Relaxed structures: Cu2MgCl4

Hydrostatic pressure was applied to Cu2MgCl4. The atoms and the lattice relaxed at each pressure.

Cu2MgCl4 (Aem2), at 0.5 GPa, relaxed in PBEsol (VASP):
{"group": "Aem2", "cell": {"a": 7.355, "b": 7.649, "c": 10.521}, "sites": [["Cl", "4c", 0.0031, 0.25, 0.6291], ["Cl", "4c", 0.4891, 0.25, 0.121], ["Cl", "8d", 0.256, 0.0059, 0.3663], ["Cu", "4b", 0.5, 0, 0.0095], ["Cu", "4c", 0.2826, 0.25, 0.7612], ["Mg", "4a", 0, 0, 0.4966]]}

Cu2MgCl4 (Aem2), at 1 GPa, relaxed in PBEsol (VASP):
{"group": "Aem2", "cell": {"a": 7.307, "b": 7.611, "c": 10.437}, "sites": [["Cl", "4c", 0.0019, 0.25, 0.6305], ["Cl", "4c", 0.4862, 0.25, 0.1219], ["Cl", "8d", 0.2559, 0.0093, 0.3645], ["Cu", "4b", 0.5, 0, 0.0089], ["Cu", "4c", 0.2835, 0.25, 0.763], ["Mg", "4a", 0, 0, 0.4968]]}

Cu2MgCl4 (Aem2), at 1 GPa, relaxed in r2SCAN (VASP) (doubtful: this method may have relaxed the cell to another structure than the given one):
{"group": "Aem2", "cell": {"a": 7.454, "b": 7.677, "c": 10.456}, "sites": [["Cl", "4c", 0.0058, 0.25, 0.6255], ["Cl", "4c", 0.4837, 0.25, 0.1198], ["Cl", "8d", 0.2512, 0.011, 0.3643], ["Cu", "4b", 0.5, 0, 0.0037], ["Cu", "4c", 0.3107, 0.25, 0.7757], ["Mg", "4a", 0, 0, 0.4968]]}

Cu2MgCl4 (Aem2), at 1.5 GPa, relaxed in PBEsol (VASP):
{"group": "Aem2", "cell": {"a": 7.261, "b": 7.58, "c": 10.368}, "sites": [["Cl", "4c", 0.0014, 0.25, 0.1316], ["Cl", "4c", 0.4858, 0.25, 0.123], ["Cl", "8d", 0.2562, 0.0118, 0.3633], ["Cu", "4b", 0.5, 0, 0.0091], ["Cu", "4c", 0.2788, 0.25, 0.763], ["Mg", "4a", 0, 0, 0.4967]]}

Cu2MgCl4 (Aem2), at 1.5 GPa, relaxed in r2SCAN (VASP) (doubtful: this method may have relaxed the cell to another structure than the given one):
{"group": "Aem2", "cell": {"a": 7.415, "b": 7.646, "c": 10.382}, "sites": [["Cl", "4c", 0.0063, 0.25, 0.6275], ["Cl", "4c", 0.4804, 0.25, 0.1203], ["Cl", "8d", 0.251, 0.0126, 0.3634], ["Cu", "4b", 0.5, 0, 0.0034], ["Cu", "4c", 0.3095, 0.25, 0.7746], ["Mg", "4a", 0, 0, 0.4974]]}

Cu2MgCl4 (Aem2), at 2 GPa, relaxed in PBEsol (VASP):
{"group": "Aem2", "cell": {"a": 7.222, "b": 7.548, "c": 10.31}, "sites": [["Cl", "4c", 0.0016, 0.25, 0.1326], ["Cl", "4c", 0.4833, 0.25, 0.1235], ["Cl", "8d", 0.2561, 0.0142, 0.362], ["Cu", "4b", 0.5, 0, 0.0085], ["Cu", "4c", 0.2806, 0.25, 0.7644], ["Mg", "4a", 0, 0, 0.4969]]}

Cu2MgCl4 (Aem2), at 2 GPa, relaxed in r2SCAN (VASP) (doubtful: this method may have relaxed the cell to another structure than the given one):
{"group": "Aem2", "cell": {"a": 7.396, "b": 7.627, "c": 10.278}, "sites": [["Cl", "4c", 0.0061, 0.25, 0.6276], ["Cl", "4c", 0.4798, 0.25, 0.12], ["Cl", "8d", 0.2505, 0.0156, 0.3611], ["Cu", "4b", 0.5, 0, 0.0013], ["Cu", "4c", 0.3175, 0.25, 0.7818], ["Mg", "4a", 0, 0, 0.4972]]}
